Relaxed structures from a DFT study of the coherent interface of W(001) with TiN(001)

They can include metastable forms and reference structures, such as a clean host or a free molecule. Learned potentials proposed many of the starting structures, and made any amorphous part.

A slab (N32Ti32W40), relaxed in r2SCAN with the first 16 atoms held:
104
Lattice="6.3378 6.3378 0 -6.3378 6.3378 0 0 0 28.084" pbc="T T F"
Ti 1.583 1.584 22.084
N -0.001 3.168 22.084
N 3.168 3.168 22.084
Ti -1.585 4.753 22.084
Ti 1.583 4.753 22.084
Ti 4.752 4.753 22.084
N -3.17 6.337 22.084
N -0.001 6.337 22.084
N 3.168 6.337 22.084
N 6.337 6.337 22.084
Ti -1.585 7.922 22.084
Ti 1.583 7.922 22.084
Ti 4.752 7.922 22.084
N -0.001 9.506 22.084
N 3.168 9.506 22.084
Ti 1.583 11.091 22.084
W 1.583 1.584 7.869
W -1.585 4.753 7.869
W 1.583 4.753 7.869
W 4.752 4.753 7.869
W -1.585 7.922 7.869
W 1.583 7.922 7.869
W 4.752 7.922 7.869
W 1.583 11.091 7.869
W -0.001 3.168 9.281
W 3.168 3.168 9.281
W -3.17 6.337 9.281
W -0.001 6.337 9.281
W 3.168 6.337 9.281
W 6.337 6.337 9.281
W -0.001 9.506 9.281
W 3.168 9.506 9.281
W 1.583 1.584 10.883
W -1.585 4.753 10.883
W 1.583 4.753 10.883
W 4.752 4.753 10.883
W -1.585 7.922 10.883
W 1.583 7.922 10.883
W 4.752 7.922 10.883
W 1.583 11.091 10.883
W -0.001 3.168 12.49
W 3.168 3.168 12.49
W -3.17 6.337 12.49
W -0.001 6.337 12.49
W 3.168 6.337 12.49
W 6.337 6.337 12.49
W -0.001 9.506 12.49
W 3.168 9.506 12.49
W 1.583 1.584 13.99
W -1.585 4.753 13.99
W 1.583 4.753 13.99
W 4.752 4.753 13.99
W -1.585 7.922 13.99
W 1.583 7.922 13.99
W 4.752 7.922 13.99
W 1.583 11.091 13.99
Ti -0.001 3.168 15.875
Ti 3.168 3.168 15.875
Ti -3.17 6.337 15.875
Ti -0.001 6.337 15.875
Ti 3.168 6.337 15.875
Ti 6.337 6.337 15.875
Ti -0.001 9.506 15.875
Ti 3.168 9.506 15.875
N 1.583 1.584 16.015
N -1.585 4.753 16.015
N 1.583 4.753 16.015
N 4.752 4.753 16.015
N -1.585 7.922 16.015
N 1.583 7.922 16.015
N 4.752 7.922 16.015
N 1.583 11.091 16.015
Ti 1.583 1.584 17.994
N -0.001 3.168 17.99
N 3.168 3.168 17.99
Ti -1.585 4.753 17.994
Ti 1.583 4.753 17.994
Ti 4.752 4.753 17.994
N -3.17 6.337 17.99
N -0.001 6.337 17.99
N 3.168 6.337 17.99
N 6.337 6.337 17.99
Ti -1.585 7.922 17.994
Ti 1.583 7.922 17.994
Ti 4.752 7.922 17.994
N -0.001 9.506 17.99
N 3.168 9.506 17.99
Ti 1.583 11.091 17.994
N 1.583 1.584 20.111
Ti -0.001 3.168 20.078
Ti 3.168 3.168 20.078
N -1.585 4.753 20.111
N 1.583 4.753 20.111
N 4.752 4.753 20.111
Ti -3.17 6.337 20.078
Ti -0.001 6.337 20.078
Ti 3.168 6.337 20.078
Ti 6.337 6.337 20.078
N -1.585 7.922 20.111
N 1.583 7.922 20.111
N 4.752 7.922 20.111
Ti -0.001 9.506 20.078
Ti 3.168 9.506 20.078
N 1.583 11.091 20.111

A slab (N32Ti32W39), relaxed in r2SCAN with the first 16 atoms held:
103
Lattice="6.3378 6.3378 0 -6.3378 6.3378 0 0 0 28.084" pbc="T T F"
Ti 1.583 1.584 22.084
N -0.001 3.168 22.084
N 3.168 3.168 22.084
Ti -1.586 4.752 22.084
Ti 1.583 4.752 22.084
Ti 4.752 4.752 22.084
N -3.17 6.337 22.084
N -0.001 6.337 22.084
N 3.168 6.337 22.084
N 6.336 6.337 22.084
Ti -1.586 7.921 22.084
Ti 1.583 7.921 22.084
Ti 4.752 7.921 22.084
N -0.001 9.506 22.084
N 3.168 9.506 22.084
Ti 1.583 11.09 22.084
W 1.583 1.584 7.904
W -1.586 4.752 7.918
W 1.583 4.757 7.912
W 4.752 4.752 7.918
W -1.581 7.921 7.912
W 1.583 7.921 7.913
W 4.747 7.921 7.912
W 1.583 11.086 7.912
W -0.003 3.169 9.319
W 3.169 3.169 9.319
W -3.169 6.335 9.319
W 0.002 6.341 9.32
W 3.164 6.341 9.32
W 6.335 6.335 9.319
W 0.002 9.502 9.32
W 3.164 9.502 9.32
W 1.583 1.584 10.907
W -1.586 4.752 10.939
W 1.583 4.767 10.92
W 4.752 4.752 10.939
W -1.571 7.921 10.92
W 4.738 7.921 10.92
W 1.583 11.076 10.92
W 1.583 7.921 10.969
W -0.001 3.167 12.51
W 3.167 3.167 12.51
W -3.171 6.337 12.51
W 6.337 6.337 12.51
W 0.018 6.356 12.55
W 3.148 6.356 12.55
W 0.018 9.487 12.55
W 3.148 9.487 12.55
W -1.564 1.584 13.99
W 1.583 1.584 14.002
W 1.583 4.73 13.99
W -4.755 4.774 13.99
W -1.586 4.752 14.009
W 4.752 4.752 14.009
W -1.608 7.921 13.99
Ti -0.014 3.18 15.897
Ti 3.18 3.18 15.897
Ti -3.158 6.325 15.897
Ti 6.324 6.325 15.897
Ti 0.098 6.437 15.904
Ti 3.068 6.437 15.904
Ti 0.098 9.406 15.904
Ti 3.068 9.406 15.904
N 1.583 1.584 16.018
N -1.586 4.752 16.013
N 1.583 4.767 16.006
N 4.752 4.752 16.013
N -1.571 7.921 16.006
N 1.583 7.921 16.008
N 4.737 7.921 16.006
N 1.583 11.075 16.006
Ti -1.573 1.584 17.982
Ti 1.583 1.584 17.988
N -0.01 3.176 17.993
N 3.176 3.176 17.993
Ti 1.583 4.739 17.982
Ti -4.755 4.766 17.982
Ti -1.586 4.752 17.975
Ti 4.752 4.752 17.975
N -3.162 6.329 17.993
N 0.003 6.341 17.984
N 3.164 6.341 17.984
N 6.328 6.329 17.993
Ti -1.599 7.921 17.982
N 0.003 9.502 17.984
N 3.164 9.502 17.984
Ti 1.583 7.921 18.073
Ti 0.024 0.025 20.08
N 1.583 1.584 20.097
Ti 0.024 3.142 20.08
Ti 3.142 3.142 20.08
N -1.586 4.752 20.13
N 1.583 4.753 20.115
N 4.752 4.752 20.13
Ti -3.196 6.363 20.08
Ti 0.037 6.375 20.068
Ti 3.13 6.375 20.068
N -1.585 7.921 20.115
N 1.583 7.921 20.13
N 4.751 7.921 20.115
Ti 0.037 9.468 20.068
Ti 3.13 9.468 20.068
N 1.583 11.089 20.115

A slab (N32Ti32W41), relaxed in r2SCAN with the first 16 atoms held:
105
Lattice="6.3378 6.3378 0 -6.3378 6.3378 0 0 0 28.084" pbc="T T F"
N 0 0.001 22.084
Ti -1.584 1.585 22.084
Ti 1.584 1.585 22.084
N -3.169 3.17 22.084
N 0 3.17 22.084
N 3.169 3.17 22.084
Ti -4.753 4.754 22.084
Ti -1.584 4.754 22.084
Ti 1.584 4.754 22.084
Ti 4.753 4.754 22.084
N -3.169 6.339 22.084
N 0 6.339 22.084
N 3.169 6.339 22.084
Ti -1.584 7.923 22.084
Ti 1.584 7.923 22.084
N 0 9.508 22.084
W -1.678 1.833 7.716
W -1.678 4.507 7.716
W -4.793 4.981 7.732
W 1.436 4.991 7.729
W -4.902 7.686 7.729
W 1.544 7.696 7.732
W -1.673 8.136 7.752
W -1.673 10.879 7.752
W -0.065 3.17 9.209
W 3.049 3.17 9.202
W 3.101 6.327 9.213
W 6.215 6.319 9.206
W -3.237 6.35 9.213
W -0.123 6.358 9.206
W -0.077 9.508 9.229
W 3.045 9.508 9.216
W 1.483 1.562 10.784
W -1.676 4.749 10.775
W 4.661 4.727 10.821
W 1.483 4.778 10.784
W 1.5 7.916 10.792
W 4.662 7.929 10.775
W -1.677 7.951 10.821
W 1.5 11.099 10.792
W -0.115 3.17 12.371
W 3.047 3.17 12.367
W -3.244 6.343 12.401
W 3.093 6.334 12.401
W 6.223 6.293 12.394
W -0.115 6.385 12.394
W 3.093 9.508 12.401
W -0.099 9.508 12.457
W 1.429 1.49 13.843
W 1.429 4.85 13.843
W -4.773 4.778 13.897
W -1.643 4.769 13.914
W 1.565 7.899 13.897
W 4.695 7.909 13.914
W 4.649 4.712 14.025
W -1.688 7.966 14.025
W 2.512 3.17 15.32
Ti 0.377 9.508 15.707
Ti 0.017 0.059 15.819
Ti -3.145 3.17 15.805
Ti -0.187 3.17 15.823
Ti -3.169 6.337 15.826
Ti 0.017 6.28 15.819
Ti 3.168 6.34 15.826
N 1.474 1.517 15.956
N -1.624 4.746 15.98
N -4.689 4.802 15.969
N 1.474 4.822 15.956
N 1.649 7.876 15.969
N 4.714 7.931 15.98
N 4.963 4.995 16.063
N -1.375 7.683 16.063
Ti -1.905 9.508 16.601
N -0.116 9.508 17.911
N 0.035 0.124 17.994
Ti 1.48 1.59 18.014
Ti -1.611 1.688 17.986
N -0.028 3.17 17.957
N 3.07 3.17 17.98
Ti -1.611 4.652 17.986
Ti 1.48 4.749 18.014
Ti -4.635 4.769 17.998
N 0.035 6.216 17.994
N -3.132 6.28 17.986
N 3.205 6.398 17.986
Ti 1.703 7.908 17.998
N 3.159 9.508 17.962
Ti 4.874 5.16 18.128
Ti -1.464 7.517 18.128
Ti 3.089 3.17 20.046
Ti 0.053 9.508 20.027
N -1.583 1.613 20.142
N 1.596 1.598 20.103
Ti 0.08 3.17 20.091
N -1.583 4.727 20.142
N 1.596 4.742 20.103
N 4.763 4.795 20.134
Ti -3.256 6.347 20.085
Ti 0.103 6.32 20.103
Ti 3.081 6.33 20.085
Ti -6.235 6.357 20.103
N -1.575 7.883 20.134
N 1.579 7.926 20.093
Ti 3.085 9.508 20.1
N 1.579 11.09 20.093

A slab (N32Ti32W40), relaxed in r2SCAN with the first 16 atoms held:
104
Lattice="6.3378 6.3378 0 -6.3378 6.3378 0 0 0 28.084" pbc="T T F"
Ti 1.583 1.584 22.084
N -0.001 3.169 22.084
N 3.168 3.169 22.084
Ti -1.586 4.753 22.084
Ti 1.583 4.753 22.084
Ti 4.752 4.753 22.084
N -3.17 6.337 22.084
N -0.001 6.337 22.084
N 3.168 6.337 22.084
N 6.337 6.337 22.084
Ti -1.586 7.922 22.084
Ti 1.583 7.922 22.084
Ti 4.752 7.922 22.084
N -0.001 9.506 22.084
N 3.168 9.506 22.084
Ti 1.583 11.091 22.084
W -1.395 1.394 7.81
W 1.393 1.775 7.809
W 1.774 4.562 7.809
W -1.776 4.943 7.81
W 4.562 4.943 7.81
W -1.395 7.732 7.81
W 1.393 8.112 7.809
W 1.774 10.9 7.809
W -0.026 3.194 9.303
W 0.024 6.312 9.303
W -3.195 6.362 9.303
W 3.143 6.362 9.303
W -3.145 9.481 9.303
W -0.026 9.531 9.303
W 3.193 9.481 9.303
W 0.024 12.65 9.303
W 1.571 1.596 10.873
W 1.595 4.741 10.873
W -1.598 4.765 10.874
W 4.74 4.765 10.874
W -1.574 7.91 10.874
W 1.571 7.934 10.873
W 4.764 7.91 10.874
W 1.595 11.079 10.873
W -0.002 3.169 12.494
W 3.168 3.168 12.494
W -3.171 6.338 12.494
W 0 6.337 12.494
W 3.167 6.338 12.494
W 6.337 6.337 12.494
W -0.002 9.507 12.494
W 3.168 9.506 12.494
W 1.581 1.586 13.987
W -1.587 4.755 13.991
W 1.585 4.751 13.987
W 4.75 4.755 13.991
W -1.584 7.92 13.991
W 1.581 7.924 13.987
W 4.754 7.92 13.991
W 1.585 11.089 13.987
Ti 0 0.002 15.873
Ti 0.005 3.166 15.873
Ti 3.162 3.171 15.873
Ti -3.172 6.335 15.873
Ti 0 6.34 15.873
Ti 3.166 6.335 15.873
Ti 0.005 9.504 15.873
Ti 3.162 9.509 15.873
N -1.585 4.752 16.018
N 1.582 4.754 16.014
N 4.753 4.752 16.018
N -4.754 7.921 16.014
N -1.587 7.923 16.018
N 1.584 7.921 16.014
N 4.751 7.923 16.018
N 1.582 11.092 16.014
Ti -1.584 1.583 17.989
Ti 1.582 1.585 17.996
N -3.164 3.169 17.991
N -0.008 3.168 17.991
Ti -4.753 4.752 17.996
Ti -1.587 4.754 17.989
Ti 1.585 4.752 17.996
Ti 4.751 4.754 17.989
N -3.162 6.337 17.991
N -0.009 6.338 17.991
N 3.176 6.337 17.991
N 6.329 6.338 17.991
Ti -1.584 7.921 17.989
Ti 1.582 7.923 17.996
N -3.164 9.507 17.991
N -0.008 9.505 17.991
N 1.583 1.584 20.1
Ti 0.046 3.169 20.078
Ti 3.12 3.168 20.078
N -1.585 4.753 20.122
N 1.583 4.753 20.1
N 4.752 4.753 20.122
Ti -6.292 6.338 20.078
Ti -3.217 6.337 20.078
Ti 0.046 6.338 20.078
Ti 3.121 6.337 20.078
N -1.586 7.922 20.122
N 1.583 7.922 20.1
N 4.752 7.922 20.122
Ti 0.046 9.507 20.078
Ti 3.12 9.506 20.078
N 1.583 11.091 20.1

A periodic cell (N32Ti32W72), relaxed in r2SCAN with the first 24 atoms held:
136
Lattice="6.3378 6.3378 0 -6.3378 6.3378 0 0 0 23.6875" pbc="T T T"
W -1.803 1.802 1.439
W -1.368 4.536 1.439
W -4.972 4.971 1.439
W 1.366 4.971 1.439
W -4.537 7.705 1.439
W 1.801 7.705 1.439
W -1.803 8.14 1.439
W -1.368 10.874 1.439
N -0.1 0.098 22.084
Ti -1.498 1.496 22.149
Ti 1.495 1.673 22.149
N 0.097 3.071 22.084
N -3.268 3.267 22.084
N 3.069 3.267 22.084
Ti -4.667 4.665 22.149
Ti 1.671 4.665 22.149
Ti -1.674 4.841 22.149
Ti 4.664 4.841 22.149
N -3.072 6.24 22.084
N 3.266 6.24 22.084
N -0.1 6.436 22.084
Ti -1.498 7.834 22.149
Ti 1.495 8.01 22.149
N 0.097 9.409 22.084
W -0.033 0.032 2.969
W 0.031 3.137 2.969
W -3.202 3.201 2.969
W 3.136 3.201 2.969
W -3.138 6.306 2.969
W 3.2 6.306 2.969
W -0.033 6.37 2.969
W 0.031 9.475 2.969
W -1.592 1.591 4.562
W -1.579 4.747 4.562
W -4.761 4.76 4.562
W 1.577 4.76 4.562
W -4.748 7.916 4.562
W -1.592 7.929 4.562
W 1.59 7.916 4.562
W -1.579 11.085 4.562
W -0.001 0 6.143
W -3.17 3.169 6.143
W -0.001 3.169 6.143
W 3.168 3.169 6.143
W -3.17 6.338 6.143
W -0.001 6.338 6.143
W 3.167 6.338 6.143
W -0.001 9.507 6.143
W -1.588 1.586 7.725
W -4.756 4.755 7.725
W -1.584 4.752 7.725
W 1.581 4.755 7.725
W -4.753 7.921 7.725
W -1.588 7.924 7.725
W 1.585 7.921 7.725
W -1.584 11.089 7.725
W -0.001 0 9.319
W -3.17 3.169 9.319
W -0.001 3.169 9.319
W 3.167 3.169 9.319
W -3.17 6.338 9.319
W -0.001 6.338 9.319
W 3.168 6.338 9.319
W -0.001 9.507 9.319
W -1.586 1.584 10.885
W 1.583 1.585 10.885
W -4.754 4.753 10.885
W -1.586 4.754 10.885
W 1.583 4.753 10.885
W 4.752 4.754 10.885
W -1.586 7.922 10.885
W 1.583 7.922 10.885
W -0.001 0 12.509
W -3.17 3.169 12.509
W -0.002 3.169 12.509
W 3.168 3.169 12.509
W -3.17 6.338 12.509
W -0.001 6.338 12.509
W 3.167 6.338 12.509
W -0.002 9.507 12.509
W -1.586 1.585 14.005
W 1.583 1.584 14.005
W -4.755 4.754 14.005
W -1.585 4.753 14.005
W 1.583 4.754 14.005
W 4.752 4.753 14.005
W -1.586 7.923 14.005
W 1.583 7.922 14.005
Ti -0.008 0.007 15.909
Ti -3.177 3.176 15.909
Ti 0.006 3.162 15.909
Ti 3.161 3.176 15.909
Ti -3.163 6.331 15.909
Ti -0.008 6.345 15.909
Ti 3.175 6.331 15.909
Ti 0.006 9.5 15.909
N -1.585 1.583 16.027
N 1.582 1.586 16.027
N -4.753 4.752 16.027
N -1.587 4.755 16.027
N 1.584 4.752 16.027
N 4.751 4.755 16.027
N -1.585 7.921 16.027
N 1.582 7.924 16.027
N -0.007 0.006 18.016
Ti -1.582 1.581 17.993
Ti 1.58 1.588 17.993
N -3.176 3.175 18.016
N 0.005 3.163 18.016
N 3.161 3.175 18.016
Ti -4.751 4.75 17.993
Ti 1.587 4.75 17.993
Ti -1.589 4.757 17.993
Ti 4.748 4.757 17.993
N -3.164 6.332 18.016
N -0.007 6.344 18.016
N 3.174 6.332 18.016
Ti -1.582 7.919 17.993
Ti 1.58 7.926 17.993
N 0.005 9.501 18.016
N -1.616 1.615 20.113
Ti -3.124 3.123 20.106
Ti -0.047 3.215 20.106
N -1.556 4.723 20.113
N -4.785 4.783 20.113
N 1.553 4.783 20.113
Ti -6.293 6.292 20.106
Ti 0.045 6.292 20.106
Ti -3.216 6.384 20.106
Ti 3.122 6.384 20.106
N -4.725 7.892 20.113
N 1.613 7.892 20.113
N -1.616 7.952 20.113
Ti -3.124 9.461 20.106
Ti -0.047 9.553 20.106
N -1.556 11.061 20.113

A periodic cell (N32Ti32W71), relaxed in r2SCAN with the first 24 atoms held:
135
Lattice="6.3378 6.3378 0 -6.3378 6.3378 0 0 0 23.6875" pbc="T T T"
W -1.369 4.535 1.439
W 1.365 4.97 1.439
W -4.538 7.703 1.439
W 1.8 7.703 1.439
W -1.804 8.139 1.439
W 4.534 8.139 1.439
W -1.369 10.872 1.439
W 1.365 11.307 1.439
Ti 1.495 1.671 22.149
N 0.096 3.069 22.084
N 3.069 3.266 22.084
Ti 1.671 4.664 22.149
Ti -1.674 4.84 22.149
Ti 4.663 4.84 22.149
N -3.073 6.238 22.084
N 3.265 6.238 22.084
N -0.1 6.435 22.084
N 6.238 6.435 22.084
Ti -1.498 7.833 22.149
Ti 4.84 7.833 22.149
Ti 1.495 8.009 22.149
N 0.096 9.407 22.084
N 3.069 9.604 22.084
Ti 1.671 11.002 22.149
W 0.03 3.136 2.976
W 3.136 3.2 2.976
W -3.139 6.304 2.975
W 3.197 6.307 2.976
W -0.033 6.369 2.975
W 6.303 6.368 2.976
W 0.029 9.475 2.976
W 3.135 9.537 2.975
W -1.581 4.746 4.573
W 1.575 4.759 4.569
W -4.749 7.915 4.57
W -1.593 7.928 4.569
W 1.588 7.916 4.571
W 4.745 7.928 4.569
W -1.581 11.085 4.573
W 1.576 11.097 4.569
W -0.002 3.168 6.154
W 3.166 3.168 6.154
W -3.172 6.338 6.154
W -0.003 6.337 6.155
W 3.167 6.337 6.156
W 6.336 6.337 6.154
W -0.004 9.507 6.156
W 3.167 9.507 6.155
W -1.586 4.752 7.743
W 1.58 4.754 7.735
W 4.752 4.752 7.744
W -4.754 7.92 7.734
W -1.589 7.924 7.735
W 4.75 7.924 7.735
W 1.58 11.093 7.735
W 1.584 7.92 7.751
W -0.004 3.17 9.331
W 3.167 3.17 9.331
W -3.17 6.336 9.331
W 0 6.34 9.332
W 3.164 6.34 9.334
W 6.333 6.336 9.331
W 0.001 9.503 9.333
W 3.163 9.504 9.332
W 1.581 1.585 10.886
W -1.588 4.753 10.91
W 1.581 4.765 10.895
W 4.75 4.754 10.91
W -1.576 7.922 10.895
W 1.581 7.923 10.938
W 4.738 7.922 10.895
W 1.581 11.079 10.895
W -0.001 0.001 12.509
W -0.001 3.167 12.51
W 3.165 3.166 12.509
W -3.173 6.339 12.51
W 0.016 6.356 12.543
W 3.146 6.358 12.545
W 0.018 9.486 12.542
W 3.148 9.488 12.543
W -1.571 1.584 13.985
W 1.582 1.583 14.001
W 1.582 4.737 13.985
W -4.755 4.768 13.987
W -1.588 4.754 14.008
W 4.751 4.752 14.005
W -1.602 7.921 13.987
Ti -0.004 3.17 15.92
Ti 3.163 3.191 15.917
Ti -3.153 6.319 15.914
Ti 6.313 6.34 15.917
Ti 0.088 6.438 15.916
Ti 3.08 6.424 15.914
Ti 0.087 9.416 15.908
Ti 3.066 9.415 15.916
N 1.579 1.587 16.019
N -1.588 4.754 16.01
N 1.582 4.77 16.003
N 4.749 4.755 16.01
N -1.571 7.922 16.004
N 1.584 7.92 16.025
N 4.734 7.921 16.003
N 1.582 11.075 16.004
Ti 1.579 1.587 17.979
N -0.004 3.17 18.008
N 3.165 3.179 18.007
Ti -4.752 4.751 17.976
Ti -1.586 4.751 17.969
Ti 1.585 4.766 17.976
N -3.164 6.33 18.009
N 3.159 6.345 17.999
N 6.324 6.338 18.007
N 0.002 6.353 18
Ti -1.585 7.918 17.976
Ti 4.737 7.919 17.976
N 0.011 9.493 18.002
N 3.151 9.502 18
Ti -1.577 11.081 17.967
Ti 1.563 7.94 18.06
Ti -3.124 3.124 20.098
Ti -0.05 3.215 20.099
N -1.555 4.72 20.114
N 1.551 4.783 20.11
Ti 0.042 6.29 20.098
Ti -3.219 6.385 20.101
Ti 3.131 6.372 20.099
N -4.725 7.89 20.108
N 1.614 7.89 20.135
N -1.619 7.954 20.111
N 4.72 7.953 20.11
Ti -3.119 9.47 20.1
Ti -0.054 9.557 20.101
N -1.561 11.064 20.11
N 1.55 11.123 20.111
Ti 0.034 12.622 20.1

A periodic cell (N32Ti32W71), relaxed in r2SCAN with the first 24 atoms held:
135
Lattice="6.3378 6.3378 0 -6.3378 6.3378 0 0 0 23.6875" pbc="T T T"
W -1.368 4.535 1.439
W 1.365 4.97 1.439
W -4.537 7.704 1.439
W 1.8 7.704 1.439
W -1.803 8.139 1.439
W 4.534 8.139 1.439
W -1.368 10.873 1.439
W 1.365 11.308 1.439
Ti 1.495 1.672 22.149
N 0.097 3.07 22.084
N 3.069 3.266 22.084
Ti 1.671 4.664 22.149
Ti -1.674 4.841 22.149
Ti 4.664 4.841 22.149
N -3.072 6.239 22.084
N 3.266 6.239 22.084
N -0.1 6.435 22.084
N 6.238 6.435 22.084
Ti -1.498 7.833 22.149
Ti 4.84 7.833 22.149
Ti 1.495 8.009 22.149
N 0.097 9.408 22.084
N 3.069 9.604 22.084
Ti 1.671 11.002 22.149
W 0.03 3.136 2.974
W 3.137 3.198 2.976
W -3.14 6.305 2.973
W 3.199 6.305 2.974
W -0.033 6.368 2.973
W 6.305 6.368 2.973
W 0.031 9.476 2.973
W 3.137 9.536 2.976
W -1.581 4.746 4.572
W 1.576 4.76 4.572
W -4.749 7.915 4.572
W -1.593 7.928 4.572
W 1.589 7.916 4.572
W 4.746 7.928 4.573
W -1.58 11.085 4.572
W 1.576 11.097 4.572
W -0.002 3.168 6.151
W 3.167 3.168 6.157
W -3.171 6.338 6.151
W -0.002 6.337 6.157
W 3.167 6.338 6.151
W 6.336 6.337 6.153
W -0.002 9.506 6.151
W 3.167 9.506 6.157
W -1.585 4.751 7.735
W 1.581 4.755 7.735
W -4.753 7.921 7.739
W -1.589 7.925 7.735
W 1.584 7.921 7.735
W 4.748 7.925 7.739
W -1.585 11.089 7.739
W 1.582 11.092 7.739
W -0.002 3.175 9.33
W 3.166 3.169 9.342
W -3.164 6.337 9.33
W -0.002 6.338 9.335
W 3.161 6.337 9.33
W 6.336 6.337 9.325
W -0.002 9.499 9.33
W 3.167 9.506 9.342
W 1.58 1.582 10.893
W -1.575 4.764 10.912
W 1.57 4.766 10.912
W 4.753 4.755 10.893
W -1.575 7.91 10.913
W 1.571 7.91 10.912
W 4.753 7.92 10.894
W 1.581 11.093 10.893
W -0.002 3.194 12.503
W 3.167 3.168 12.53
W -3.146 6.337 12.502
W 3.142 6.338 12.503
W 6.336 6.337 12.503
W -0.002 9.481 12.502
W 3.167 9.506 12.53
W 1.585 1.586 14
W -1.542 4.796 13.986
W 1.539 4.796 13.985
W 4.749 4.75 14
W -1.544 7.879 13.985
W 1.539 7.878 13.986
W 4.749 7.925 14
W 1.584 11.089 14
Ti 0.005 3.17 15.907
Ti 3.16 3.175 15.902
Ti -3.157 6.329 15.908
Ti -0.011 6.347 15.926
Ti 3.165 6.33 15.907
Ti 6.329 6.344 15.899
Ti 0.006 9.493 15.908
Ti 3.159 9.514 15.904
N 1.583 1.588 16.016
N -1.589 4.754 15.998
N 1.584 4.752 15.998
N 4.748 4.753 16.016
N -1.586 7.922 15.998
N 1.582 7.924 15.998
N 4.751 7.923 16.016
N 1.585 11.089 16.017
Ti 1.581 1.585 17.986
N 0.002 3.165 18.009
N 3.164 3.171 18.007
Ti -1.611 4.729 17.984
Ti 1.602 4.733 17.982
Ti 4.751 4.755 17.986
N -3.167 6.334 18.009
N -0.007 6.343 18.016
N 3.171 6.334 18.009
N 6.33 6.343 18.009
Ti -1.607 7.943 17.985
Ti 1.607 7.946 17.984
Ti 4.755 7.919 17.986
N 0.002 9.502 18.009
N 3.162 9.511 18.008
Ti 1.582 11.092 17.988
Ti -0.043 3.216 20.1
N -1.556 4.722 20.109
N 1.554 4.782 20.108
Ti 0.044 6.291 20.087
Ti -3.217 6.384 20.101
Ti 3.12 6.378 20.1
N -4.726 7.892 20.11
N 1.614 7.891 20.109
N -1.619 7.955 20.109
N 4.722 7.951 20.11
Ti -3.13 9.466 20.101
Ti 3.215 9.459 20.102
Ti -0.048 9.552 20.101
N -1.556 11.061 20.11
N 1.551 11.122 20.11
Ti 0.043 12.63 20.104

A periodic cell (N32Ti32W73), relaxed in r2SCAN with the first 24 atoms held:
137
Lattice="6.3378 6.3378 0 -6.3378 6.3378 0 0 0 23.6875" pbc="T T T"
W -1.368 4.535 1.439
W 1.366 4.97 1.439
W -4.537 7.704 1.439
W 1.801 7.704 1.439
W -1.803 8.139 1.439
W 4.535 8.139 1.439
W -1.368 10.873 1.439
W 1.366 11.308 1.439
Ti 1.495 1.672 22.149
N 0.097 3.07 22.084
N 3.07 3.267 22.084
Ti 1.671 4.665 22.149
Ti -1.674 4.841 22.149
Ti 4.664 4.841 22.149
N -3.072 6.239 22.084
N 3.266 6.239 22.084
N -0.099 6.436 22.084
N 6.238 6.436 22.084
Ti -1.498 7.834 22.149
Ti 4.84 7.834 22.149
Ti 1.495 8.01 22.149
N 0.097 9.408 22.084
N 3.07 9.604 22.084
Ti 1.671 11.003 22.149
W 0.025 3.136 2.962
W 3.127 3.202 2.96
W -3.143 6.303 2.964
W 3.195 6.304 2.963
W -0.041 6.372 2.96
W 6.297 6.371 2.96
W 0.026 9.473 2.963
W 3.128 9.539 2.959
W -1.591 4.747 4.55
W 4.733 7.928 4.549
W 1.578 1.578 4.551
W 4.747 4.746 4.551
W 1.565 4.76 4.551
W -1.604 7.929 4.552
W 1.579 7.916 4.551
W 1.564 11.097 4.551
W -0.019 3.169 6.126
W 3.15 3.169 6.125
W -3.187 6.339 6.127
W -0.019 6.339 6.124
W 3.15 6.338 6.126
W 6.319 6.336 6.125
W -0.019 9.507 6.128
W 3.151 9.507 6.125
W 1.562 1.583 7.704
W 4.732 4.75 7.71
W -1.606 4.754 7.702
W 1.559 4.756 7.704
W -1.61 7.926 7.71
W 1.563 7.921 7.704
W 4.728 7.921 7.702
W 1.559 11.093 7.704
W -0.032 3.169 9.287
W 3.136 3.169 9.293
W -3.198 6.34 9.292
W -0.03 6.343 9.287
W 3.14 6.336 9.292
W 6.308 6.334 9.287
W -0.03 9.507 9.302
W 3.14 9.507 9.289
W 1.548 1.58 10.849
W -1.617 4.764 10.846
W 1.548 4.758 10.848
W 4.721 7.912 10.847
W 4.72 4.743 10.879
W -1.618 7.934 10.879
W 1.555 7.926 10.854
W 1.555 11.088 10.854
W -0.053 3.169 12.443
W 3.108 3.17 12.476
W -3.196 6.348 12.472
W 3.142 6.33 12.471
W 6.283 6.303 12.465
W -0.056 6.372 12.463
W -0.035 9.507 12.509
W 3.145 9.507 12.458
W 1.496 1.524 13.914
W -4.732 4.776 13.945
W 1.493 4.818 13.909
W 1.603 7.902 13.946
W -1.607 4.769 13.955
W 4.731 7.909 13.955
W -1.637 7.979 14.073
W -1.631 11.035 14.073
W 2.444 3.175 15.666
Ti 0.028 0.062 15.849
Ti -0.155 3.167 15.84
Ti 0.034 6.291 15.845
Ti 0.5 9.509 15.834
Ti -3.14 3.172 15.856
Ti -3.14 6.313 15.881
Ti 3.197 6.351 15.881
N -1.591 1.604 16.007
N -1.592 4.733 16.007
N -4.654 4.822 16.01
N 1.51 4.914 16.001
N -4.83 7.771 16.006
N 1.68 7.852 16.007
N 4.933 5.057 16.098
N -1.417 7.612 16.102
Ti -1.777 9.503 16.478
N 3.048 3.185 17.894
N 0.021 9.489 17.938
N 0.033 0.109 18.038
Ti 1.478 1.597 18.024
Ti -1.578 1.672 18.006
N -3.17 3.174 18.008
N -0.004 3.166 17.992
Ti -1.58 4.662 18.008
Ti 1.492 4.735 18.024
Ti -4.631 4.757 18.016
N 0.041 6.243 18.043
N -3.127 6.273 18.03
N 3.209 6.393 18.03
Ti 1.69 7.927 18.012
Ti 4.851 5.155 18.115
Ti -1.485 7.517 18.123
N -1.611 1.643 20.131
Ti -0.004 3.22 20.127
N -1.55 4.697 20.13
N -4.772 4.772 20.111
N 1.584 4.759 20.115
Ti -6.227 6.326 20.137
Ti 0.112 6.263 20.143
Ti -3.248 6.364 20.122
Ti 3.083 6.365 20.122
N -4.724 7.911 20.115
N -1.608 7.933 20.108
N 1.61 7.897 20.113
Ti -3.181 9.481 20.059
Ti 3.203 9.457 20.134
Ti -0.025 9.556 20.064
N -1.545 11.084 20.111
